Relaxed surfaces of Hf2TaB6 (P6/mmm)

Miller indices refer to the conventional cell with roughly a = 5.4 Å, c = 3.4 Å. A slab's termination, or an adsorbate's site, needn't be the most stable one. Unless it was free, the lattice is the bulk crystal's, which may come from another functional.

A (0001) slab (18 B, 6 Hf and 3 Ta atoms), relaxed in RPBE with the first 9 atoms held:
27
Lattice="5.446 0 0 -2.723 4.7164 0 0 0 23.6151" pbc="T T F"
B 1.805 0 10.946
B 3.641 0 10.946
B -0.902 1.563 10.946
B 0.902 1.563 10.946
B -1.821 3.153 10.946
B 1.821 3.153 10.946
Ta 0 0 12.669
Hf 2.723 1.572 12.669
Hf 0 3.144 12.669
B 1.741 0 7.561
B 3.705 0 7.561
B -0.87 1.507 7.561
B 0.87 1.507 7.561
B -1.853 3.209 7.561
B 1.853 3.209 7.561
Hf 2.723 1.572 9.132
Hf 0 3.144 9.132
Ta 0 0 9.359
B 1.813 0 14.404
B 3.633 0 14.404
B -0.906 1.57 14.404
B 0.906 1.57 14.404
B -1.817 3.146 14.404
B 1.817 3.146 14.404
Ta 0 0 15.9
Hf 2.723 1.572 16.124
Hf 0 3.144 16.124

A (0001) slab with CO added as an adsorbate (18 B, 1 C, 6 Hf, 1 O and 3 Ta atoms), relaxed in RPBE with the first 18 atoms held:
29
Lattice="5.446 0 0 -2.723 4.7164 0 0 0 23.6151" pbc="T T F"
B 1.741 0 6.311
B 3.705 0 6.311
B -0.87 1.507 6.311
B 0.87 1.507 6.311
B -1.853 3.209 6.311
B 1.853 3.209 6.311
Hf 2.723 1.572 7.882
Hf 0 3.144 7.882
Ta 0 0 8.109
B 1.805 0 9.696
B 3.641 0 9.696
B -0.902 1.563 9.696
B 0.902 1.563 9.696
B -1.821 3.153 9.696
B 1.821 3.153 9.696
Ta 0 0 11.419
Hf 2.723 1.572 11.419
Hf 0 3.144 11.419
B -0.905 1.569 13.135
B 3.633 0.007 13.175
B 0.901 1.574 13.175
B -1.808 3.132 13.179
B 1.818 3.14 13.172
B -0.905 4.712 13.172
Ta -0.03 0.054 14.754
Hf 2.746 1.586 14.931
Hf -0.023 3.132 14.931
C -0.695 1.205 16.245
O -1.311 2.272 16.701

A (0001) slab with CO added as an adsorbate (18 B, 1 C, 6 Hf, 1 O and 3 Ta atoms), relaxed in RPBE with the first 18 atoms held:
29
Lattice="5.446 0 0 -2.723 4.7164 0 0 0 23.6151" pbc="T T F"
B 1.741 0 6.311
B 3.705 0 6.311
B -0.87 1.507 6.311
B 0.87 1.507 6.311
B -1.853 3.209 6.311
B 1.853 3.209 6.311
Hf 2.723 1.572 7.882
Hf 0 3.144 7.882
Ta 0 0 8.109
B 1.805 0 9.696
B 3.641 0 9.696
B -0.902 1.563 9.696
B 0.902 1.563 9.696
B -1.821 3.153 9.696
B 1.821 3.153 9.696
Ta 0 0 11.419
Hf 2.723 1.572 11.419
Hf 0 3.144 11.419
B 1.816 0 13.179
B 3.63 0 13.179
B -0.904 1.573 13.163
B 0.904 1.573 13.163
B 1.811 3.134 13.181
B 3.635 3.134 13.181
Ta 0 0.042 14.765
Hf 2.723 1.556 14.898
Hf 0 3.141 15.004
C 0 1.255 16.377
O 0 2.321 17.069

A (0001) slab with CO added as an adsorbate (18 B, 1 C, 6 Hf, 1 O and 3 Ta atoms), relaxed in RPBE with the first 18 atoms held:
29
Lattice="5.446 0 0 -2.723 4.7164 0 0 0 23.6151" pbc="T T F"
B 1.741 0 6.311
B 3.705 0 6.311
B -0.87 1.507 6.311
B 0.87 1.507 6.311
B -1.853 3.209 6.311
B 1.853 3.209 6.311
Hf 2.723 1.572 7.882
Hf 0 3.144 7.882
Ta 0 0 8.109
B 1.805 0 9.696
B 3.641 0 9.696
B -0.902 1.563 9.696
B 0.902 1.563 9.696
B -1.821 3.153 9.696
B 1.821 3.153 9.696
Ta 0 0 11.419
Hf 2.723 1.572 11.419
Hf 0 3.144 11.419
B 1.817 0 13.171
B 3.629 0 13.171
B -0.908 1.573 13.171
B 0.908 1.573 13.171
B -1.815 3.143 13.171
B 1.815 3.143 13.171
Ta 0 0 14.753
Hf 2.723 1.572 14.901
Hf 0 3.144 14.901
C 0 0 16.843
O 0 0 18.017
